Relaxed structures: R-3 Zn2SiO4(11-20) on Fm-3m RbH(110)

2 cells of Zn2SiO4(11-20) on 6 of RbH(110), with [1-102] along [1-1-1]; the film is strained by +4.9% and −3.7% in the plane and −1.2% along its normal. The learned potential PET-MAD placed the film on the substrate, for up to three pairs of terminations. DFT then relaxed up to 6 Å on each side of the interface, with the rest of the substrate held and the rest of the film rigid, and the same atoms of each slab alone.

The interface (54 H, 144 O, 54 Rb, 36 Si and 72 Zn atoms), relaxed in r2SCAN+rVV10:
360
Lattice="8.4297 5.9607 0 -8.4297 11.9213 0 0 0 51.2" pbc="T T F"
Rb -0.002 5.96 6.612
Rb 4.213 5.96 6.612
Rb 8.428 5.96 6.612
Rb -4.216 11.92 6.612
Rb -0.002 11.921 6.612
Rb 4.213 11.921 6.612
H 0.003 2.979 6.786
H -4.212 8.94 6.786
H 0.003 8.94 6.786
H 4.218 8.94 6.786
H -4.212 14.9 6.786
H 0.003 14.9 6.786
H -2.115 5.958 8.591
H 2.1 5.958 8.591
H 6.315 5.958 8.591
H -6.33 11.918 8.591
H -2.115 11.918 8.591
H 2.1 11.918 8.591
Rb -2.099 2.987 8.707
Rb 2.116 2.987 8.707
Rb -6.313 8.947 8.707
Rb -2.099 8.947 8.707
Rb 2.116 8.947 8.707
Rb -2.099 14.908 8.707
Rb -0.016 5.96 10.786
Rb 4.199 5.96 10.786
Rb 8.414 5.96 10.786
Rb -4.231 11.92 10.786
Rb -0.016 11.921 10.786
Rb 4.199 11.92 10.786
H -0.001 2.976 10.861
H -4.215 8.937 10.861
H 0 8.937 10.861
H 4.214 8.937 10.861
H -4.215 14.897 10.861
H 0 14.897 10.861
Rb -2.107 2.98 12.902
Rb 2.107 2.98 12.902
H -2.107 5.961 12.902
H 2.107 5.961 12.902
H 6.322 5.961 12.902
Rb -6.322 8.941 12.902
Rb -2.107 8.941 12.902
Rb 2.107 8.941 12.902
H -6.322 11.921 12.902
H -2.107 11.921 12.902
H 2.107 11.921 12.902
Rb -2.107 14.902 12.902
Rb 0 0 15.009
H 0 2.98 15.009
H 4.215 2.98 15.009
Rb -4.215 5.961 15.009
Rb 0 5.961 15.009
Rb 4.215 5.961 15.009
H -4.215 8.941 15.009
H 0 8.941 15.009
H 4.215 8.941 15.009
Rb -4.215 11.921 15.009
Rb 0 11.921 15.009
H 0 14.902 15.009
Rb -2.107 2.98 17.117
Rb 2.107 2.98 17.117
H -2.107 5.961 17.117
H 2.107 5.961 17.117
H 6.322 5.961 17.117
Rb -6.322 8.941 17.117
Rb -2.107 8.941 17.117
Rb 2.107 8.941 17.117
H -6.322 11.921 17.117
H -2.107 11.921 17.117
H 2.107 11.921 17.117
Rb -2.107 14.902 17.117
Rb 4.181 6.02 19.119
Rb 4.172 11.873 19.099
Rb -4.271 11.958 19.147
H -0.053 3.026 19.226
H 4.119 3.003 19.171
Rb 0.065 5.947 19.161
H 0.082 8.957 19.201
Rb 0.037 11.986 19.213
H -0.013 14.951 19.193
Rb -0.055 0.086 19.303
H 4.143 8.987 19.323
H -4.223 8.912 19.516
H -2.042 6.213 21.019
H 2.156 5.961 21.188
H 6.156 6.092 21.173
Rb -1.84 9.092 21.152
H -2.133 11.93 21.213
Rb -2.339 14.925 21.231
H 1.84 11.693 21.322
H -6.248 12.098 21.251
Rb 1.983 3.057 21.479
Rb 6.127 9.159 21.529
Rb 1.836 15.257 21.615
Rb 2.253 8.773 21.723
Rb -4.377 6.86 22.495
H -0.402 15.348 22.899
H -0.143 2.864 23.111
Rb -4.149 11.927 23.134
Rb 4.293 5.536 23.164
Rb -0.409 5.639 23.388
Rb 7.978 6.088 23.428
Rb -0.486 12.761 23.528
H -3.088 9.189 23.795
O -3.364 14.548 23.936
H 5.004 8.223 24.076
O -3.191 5.314 24.162
O -6.221 10.284 24.412
H 2.151 10.331 24.399
H -6.266 13.271 24.438
O 2.114 13.518 24.434
O 2.081 4.593 24.536
O 2.062 7.237 24.482
Zn 2.16 2.831 25.229
Si -6.234 8.928 25.306
Zn 2.289 11.771 25.274
Si 2.101 5.931 25.442
Zn -3.085 8.847 25.359
Zn 2.149 8.938 25.362
Zn -6.346 11.915 25.415
Zn 5.337 8.905 25.468
Si -3.09 14.779 25.483
Si -3.054 5.731 25.687
O -2.222 7.151 25.92
O -2.259 16.186 25.863
O -2.092 13.58 26.136
O -4.866 8.907 26.242
O -1.923 10.365 26.206
O 0.446 11.676 26.234
O 3.899 2.873 26.298
O 6.521 7.381 26.301
O 0.395 9.037 26.323
O 0.877 14.92 26.331
O 0.522 2.686 26.423
O -2.219 4.498 26.433
O 0.755 5.937 26.402
O 3.45 5.922 26.402
O 3.88 11.874 26.371
O -8.054 11.989 26.365
Zn 5.347 5.887 26.499
Zn -2.954 11.928 26.542
O 3.627 8.878 26.622
O -4.876 11.862 26.673
Zn -0.479 16.237 26.705
Zn -0.32 4.38 26.838
Zn -0.5 7.374 26.782
Si -0.38 10.374 26.799
Zn -0.18 13.4 26.846
Si -0.381 1.419 26.888
Zn 3.471 2.983 28.165
Zn -5.03 8.886 28.16
Si 3.444 8.939 28.231
Si -5.018 11.882 28.302
Zn 3.467 11.948 28.252
Zn 3.253 5.953 28.352
O -0.534 10.456 28.431
O -0.549 1.403 28.515
O -0.831 7.465 28.704
O 2.633 10.268 28.708
O -3.382 11.888 28.682
O 2.23 13.386 28.729
O -0.818 16.331 28.662
O -0.414 4.446 28.791
O 2.264 4.395 28.774
O 5.279 5.721 28.75
O 2.574 7.661 28.792
O -5.796 10.57 28.84
O -5.727 13.232 28.822
O -0.419 13.388 28.77
O -3.203 8.734 28.916
O 4.942 8.907 28.887
O -3.166 6.104 28.992
O -3.165 15.031 28.982
Zn -2.286 4.419 29.314
Zn 6.113 7.455 29.32
Zn -2.262 10.366 29.324
Si 6.135 4.424 29.36
Si -2.323 7.432 29.376
Zn -2.259 13.379 29.371
Zn 0.957 1.438 29.703
Si 0.917 4.44 29.714
Zn 0.852 7.427 29.712
Zn 0.957 10.38 29.703
Si 0.917 13.381 29.714
Zn 0.852 16.368 29.712
O 0.96 3.115 30.643
O 0.96 12.056 30.643
O 0.944 5.752 30.68
O 0.944 14.693 30.68
O 0.886 8.903 30.947
O -7.543 11.883 30.947
O -2.089 7.446 30.986
O -2.089 16.387 30.986
O -2.163 4.291 31.289
O 6.286 7.615 31.251
O -2.143 10.596 31.251
O -2.163 13.232 31.289
Zn 6.378 5.943 32.223
Zn -2.155 5.968 32.229
Zn -2.051 8.923 32.223
Si 6.311 8.927 32.218
Si -2.119 11.907 32.218
Zn -2.155 14.909 32.229
Zn 1.093 3.001 32.578
Zn 1.131 5.944 32.626
Si 1.122 8.922 32.56
Si -7.308 11.902 32.56
Zn 1.093 11.942 32.578
Zn 1.131 14.885 32.626
O 2.017 7.631 33.03
O 1.962 10.257 32.954
O -6.413 10.611 33.03
O -6.468 13.237 32.954
O -0.775 2.953 33.154
O 2.264 4.454 33.161
O 4.658 5.739 33.212
O 8.058 5.933 33.23
O -3.838 6.095 33.224
O -3.772 8.72 33.212
O -0.372 8.913 33.23
O 4.988 8.93 33.193
O -3.441 11.91 33.193
O -0.775 11.894 33.154
O 2.264 13.395 33.161
O -3.838 15.036 33.224
O -0.644 5.933 33.452
O -0.644 14.874 33.452
Si 3.803 4.444 33.726
Si -4.626 7.424 33.726
Zn 3.867 7.436 33.708
Zn -4.563 10.417 33.708
Zn 3.772 10.37 33.671
Zn -4.657 13.35 33.671
Zn -0.855 2.951 35.102
Si -0.79 5.942 35.082
Zn 7.673 5.977 35.142
Zn -0.757 8.958 35.142
Zn -0.855 11.892 35.102
Si -0.79 14.883 35.082
O 3.66 4.453 35.357
O -4.77 7.433 35.357
O -1.646 4.648 35.597
O 0.749 5.933 35.648
O -1.578 7.271 35.584
O 6.455 7.417 35.616
O -1.975 10.397 35.616
O 3.387 10.415 35.583
O -5.043 13.395 35.583
O -1.646 13.589 35.597
O 0.749 14.874 35.648
O -1.578 16.213 35.584
O 3.786 7.435 35.657
O -4.644 10.416 35.657
O 0.997 2.758 35.777
O 0.997 11.699 35.777
O 1.053 9.073 35.854
O -7.377 12.053 35.854
Si 1.891 1.468 36.25
Zn 1.884 4.445 36.181
Zn 1.917 7.387 36.23
Zn -6.513 10.368 36.23
Si 1.891 10.409 36.25
Zn 1.884 13.386 36.181
Zn 5.171 4.419 36.58
Zn -3.258 7.399 36.58
Si 5.132 7.42 36.59
Si -3.298 10.4 36.59
Zn 5.067 10.407 36.588
Zn -3.363 13.387 36.588
O 5.174 6.096 37.519
O -3.255 9.076 37.519
O 5.159 8.733 37.556
O -3.271 11.713 37.556
O -3.329 5.923 37.823
O -3.329 14.864 37.823
O 2.126 10.426 37.863
O -6.304 13.406 37.863
O 2.071 4.635 38.127
O 2.071 13.576 38.127
O 2.052 7.271 38.165
O -6.378 10.252 38.165
Zn 2.163 2.962 39.1
Si 2.096 5.947 39.094
Zn 2.06 8.949 39.105
Zn -6.37 11.929 39.105
Zn 2.163 11.903 39.1
Si 2.096 14.888 39.094
Si -3.11 5.988 39.441
Si -3.11 14.929 39.441
Zn 5.21 5.988 39.477
Zn -3.22 8.969 39.477
Zn 5.308 8.998 39.475
Zn -3.121 11.979 39.475
O -2.269 7.326 39.764
O -2.269 16.267 39.764
O 0.289 9.072 39.911
O -8.14 12.052 39.911
O 0.396 2.767 40.02
O -2.245 4.705 40.031
O 0.739 5.959 40.018
O 0.396 11.708 40.02
O -2.245 13.646 40.031
O 0.739 14.9 40.018
O 3.831 3.013 40.121
O 3.382 5.957 40.082
O 6.391 7.479 40.108
O -5.047 8.937 40.082
O -2.039 10.46 40.108
O 3.831 11.954 40.121
O 3.563 8.975 40.319
O -4.866 11.956 40.319
Si -0.428 1.448 40.49
Si -0.428 10.389 40.49
Zn -0.289 4.477 40.636
Zn -0.452 7.401 40.554
Zn -0.289 13.418 40.636
Zn -0.452 16.342 40.554
Zn 3.384 3.165 42.027
Si 3.38 8.999 41.957
Si -5.05 11.979 41.957
Zn 3.384 12.106 42.027
O -0.55 1.356 42.13
Zn 3.046 6.057 42.068
Zn -5.383 9.037 42.068
O -0.55 10.297 42.13
O -1.062 7.284 42.331
O -1.062 16.225 42.331
Zn 5.982 7.465 42.426
Zn -2.448 10.445 42.426
O 2.62 10.365 42.397
O -5.81 13.345 42.397
O 2.057 4.466 42.462
O 5.032 5.826 42.485
O 2.535 7.784 42.523
O -3.397 8.807 42.485
O 4.949 9.054 42.536
O -5.894 10.765 42.523
O -3.481 12.034 42.536
O 2.057 13.407 42.462
O -0.543 4.393 42.568
O -0.543 13.334 42.568
Zn -2.39 4.681 42.673
Zn -2.39 13.622 42.673
O -3.381 6.24 43.014
O -3.381 15.181 43.014
Si 5.966 4.633 43.109
Si -2.464 7.614 43.109
Zn 0.949 1.669 43.258
Zn 0.949 10.61 43.258
Si 0.811 4.433 43.571
Si 0.811 13.374 43.571
Zn -0.296 7.07 44.309
Zn -0.296 16.011 44.309
O 0.85 3.073 44.415
O 0.849 12.014 44.415
O 0.888 5.75 44.474
O 0.888 14.691 44.474
O 6.531 4.977 44.588
O -1.899 7.957 44.588

The strained slab of R-3 Zn2SiO4(11-20) alone (144 O, 36 Si and 72 Zn atoms), relaxed in r2SCAN+rVV10:
252
Lattice="8.4297 5.9607 0 -8.4297 11.9213 0 0 0 33.6" pbc="T T F"
O -3.534 5.447 6.598
O -3.538 14.385 6.601
O 2.087 4.651 6.751
O 2.132 7.335 6.804
O -6.297 10.315 6.804
Zn 3.313 12.312 6.849
O 2.088 13.592 6.75
Zn 3.309 3.369 6.853
Si 2.172 5.975 7.647
Si -6.257 8.954 7.647
Zn 2.026 8.742 7.959
Zn -6.403 11.722 7.959
Si -2.976 5.767 8.084
Si -2.977 14.709 8.086
O -2.061 7.14 8.2
O -2.062 16.081 8.198
Zn 5.375 5.711 8.561
O 3.53 6.008 8.645
Zn -3.055 8.691 8.563
O -4.9 8.988 8.646
O 0.45 2.615 8.693
O -2.049 4.569 8.706
O 6.46 7.302 8.693
O -1.97 10.281 8.694
O 0.449 11.557 8.693
O -2.049 13.511 8.708
O 0.933 5.938 8.765
Zn 5.438 8.895 8.796
O 0.361 8.975 8.829
Zn -2.992 11.875 8.795
O -8.069 11.955 8.828
O 0.933 14.88 8.764
O 4.05 3.109 8.864
O 4.051 12.048 8.862
Zn -0.06 4.344 9.134
O 3.537 9.047 9.076
O -4.893 12.028 9.076
Zn -0.06 13.285 9.134
Zn -0.401 7.237 9.185
Zn -0.402 16.177 9.184
Si -0.398 1.402 9.26
Si -0.398 10.343 9.261
Zn 3.433 3.001 10.639
Zn 3.263 5.926 10.576
Zn -5.167 8.906 10.577
Zn 3.432 11.942 10.636
Si 3.412 8.956 10.714
Si -5.018 11.936 10.714
O -0.581 1.432 10.897
O -0.581 10.373 10.898
O -0.399 4.45 11.125
O -0.846 7.396 11.092
O 5.024 8.883 11.099
O -3.406 11.864 11.1
O -0.399 13.391 11.125
O -0.846 16.337 11.091
O 2.244 4.439 11.189
O 5.229 5.696 11.171
O 2.589 7.637 11.19
O -3.201 8.676 11.17
O -5.841 10.617 11.19
O 2.244 13.38 11.189
O 2.697 10.274 11.297
O -5.732 13.254 11.297
O -3.177 6.055 11.438
O -3.177 14.996 11.439
Zn -2.226 4.415 11.729
Zn 6.102 7.363 11.733
Zn -2.328 10.344 11.733
Zn -2.226 13.355 11.729
Si 6.093 4.412 11.767
Si -2.337 7.392 11.767
Zn 0.926 1.452 12.103
Si 0.887 4.454 12.114
Zn 0.822 7.441 12.112
Zn 0.926 10.393 12.103
Si 0.887 13.395 12.114
Zn 0.822 16.381 12.112
O 0.929 3.129 13.043
O 0.929 12.07 13.043
O 0.914 5.766 13.08
O 0.914 14.707 13.08
O 0.856 8.917 13.347
O -7.574 11.897 13.347
O 6.31 4.479 13.386
O -2.119 7.459 13.386
O -2.193 4.305 13.689
O 6.256 7.629 13.651
O -2.174 10.609 13.651
O -2.193 13.246 13.689
Zn -2.185 5.982 14.629
Zn 6.348 5.956 14.623
Zn -2.082 8.937 14.623
Si 6.28 8.941 14.617
Si -2.149 11.921 14.617
Zn -2.185 14.923 14.629
Zn 1.063 3.015 14.978
Zn 1.101 5.958 15.025
Si 1.092 8.936 14.96
Si -7.338 11.916 14.96
Zn 1.063 11.956 14.978
Zn 1.101 14.899 15.025
O 1.987 7.645 15.43
O 1.931 10.271 15.354
O -6.443 10.625 15.43
O -6.498 13.251 15.354
O -0.805 2.966 15.553
O 2.233 4.468 15.561
O 4.627 5.753 15.612
O 8.028 5.946 15.63
O -3.868 6.109 15.623
O -3.802 8.734 15.612
O -0.402 8.927 15.63
O 4.958 8.943 15.593
O -3.472 11.924 15.593
O -0.805 11.907 15.553
O 2.233 13.408 15.561
O -3.868 15.05 15.623
O -0.674 5.946 15.851
O -0.674 14.887 15.851
Si 3.773 4.458 16.126
Si -4.657 7.438 16.126
Zn 3.836 7.45 16.108
Zn -4.593 10.43 16.108
Zn 3.742 10.383 16.071
Zn -4.687 13.364 16.071
Zn -0.885 2.965 17.502
Si -0.82 5.956 17.482
Zn 7.643 5.991 17.541
Zn -0.787 8.971 17.541
Zn -0.885 11.906 17.502
Si -0.82 14.897 17.482
O 3.629 4.467 17.757
O -4.8 7.447 17.757
O -1.676 4.662 17.997
O 0.719 5.947 18.047
O -1.608 7.285 17.984
O 6.425 7.43 18.016
O -2.005 10.411 18.016
O 3.356 10.429 17.983
O -5.073 13.409 17.983
O -1.676 13.603 17.997
O 0.719 14.888 18.047
O -1.608 16.226 17.984
O 3.755 7.449 18.056
O -4.674 10.43 18.056
O 0.967 2.771 18.177
O 0.967 11.712 18.177
O 1.023 9.087 18.254
O -7.407 12.067 18.254
Si 1.861 1.481 18.65
Zn 1.854 4.458 18.581
Zn 1.887 7.401 18.63
Zn -6.543 10.381 18.63
Si 1.86 10.422 18.65
Zn 1.854 13.399 18.581
Zn 5.141 4.433 18.98
Zn -3.288 7.413 18.98
Si 5.102 7.434 18.99
Si -3.328 10.414 18.99
Zn 5.037 10.421 18.988
Zn -3.393 13.401 18.988
O 5.144 6.109 19.919
O -3.285 9.09 19.919
O 5.128 8.746 19.956
O -3.301 11.727 19.956
O -3.359 5.936 20.223
O -3.359 14.877 20.223
O 2.095 1.498 20.262
O 2.095 10.44 20.262
O 2.041 4.649 20.527
O 2.041 13.59 20.527
O 2.022 7.285 20.565
O -6.408 10.265 20.565
Zn 2.133 2.976 21.499
Si 2.066 5.96 21.494
Zn 2.029 8.962 21.505
Zn -6.4 11.943 21.505
Zn 2.133 11.917 21.499
Si 2.066 14.901 21.494
Si -3.14 6.002 21.841
Si -3.14 14.943 21.841
Zn 5.179 6.002 21.877
Zn -3.25 8.982 21.877
Zn 5.278 9.012 21.875
Zn -3.151 11.992 21.875
O 6.131 4.359 22.164
O -2.299 7.34 22.164
O 0.259 9.086 22.311
O -8.171 12.066 22.311
O 0.366 2.781 22.419
O -2.276 4.718 22.431
O 0.709 5.973 22.418
O 0.366 11.722 22.419
O -2.276 13.659 22.431
O 0.709 14.914 22.418
O 3.801 3.026 22.521
O 3.352 5.97 22.482
O 6.36 7.493 22.508
O -5.077 8.951 22.482
O -2.069 10.473 22.508
O 3.801 11.967 22.521
O 3.533 8.989 22.719
O -4.897 11.969 22.719
Si -0.458 1.462 22.89
Si -0.458 10.403 22.89
Zn -0.319 4.491 23.036
Zn -0.482 7.415 22.954
Zn -0.319 13.432 23.036
Zn -0.482 16.356 22.954
Zn 3.354 3.178 24.427
Si 3.35 9.012 24.357
Si -5.08 11.993 24.357
Zn 3.354 12.119 24.427
O -0.58 1.37 24.53
Zn 3.016 6.07 24.468
Zn -5.413 9.051 24.468
O -0.58 10.311 24.53
O -1.092 7.298 24.731
O -1.092 16.239 24.731
Zn 5.952 7.478 24.826
O 2.59 10.379 24.797
Zn -2.478 10.459 24.826
O -5.84 13.359 24.797
O 2.026 4.479 24.862
O 5.002 5.84 24.885
O 2.505 7.798 24.923
O -3.427 8.82 24.885
O 4.919 9.068 24.936
O -5.925 10.779 24.923
O -3.511 12.048 24.936
O 2.026 13.42 24.862
O -0.573 4.406 24.968
O -0.573 13.347 24.968
Zn -2.42 4.695 25.073
Zn -2.42 13.636 25.073
O -3.411 6.254 25.414
O -3.411 15.195 25.414
Si 5.936 4.647 25.509
Si -2.494 7.627 25.509
Zn 0.919 1.683 25.657
Zn 0.918 10.624 25.657
Si 0.781 4.447 25.97
Si 0.781 13.388 25.97
Zn -0.327 7.084 26.709
Zn -0.327 16.025 26.709
O 0.819 3.087 26.815
O 0.819 12.028 26.815
O 0.857 5.764 26.874
O 0.857 14.705 26.874
O 6.501 4.99 26.988
O -1.929 7.971 26.988
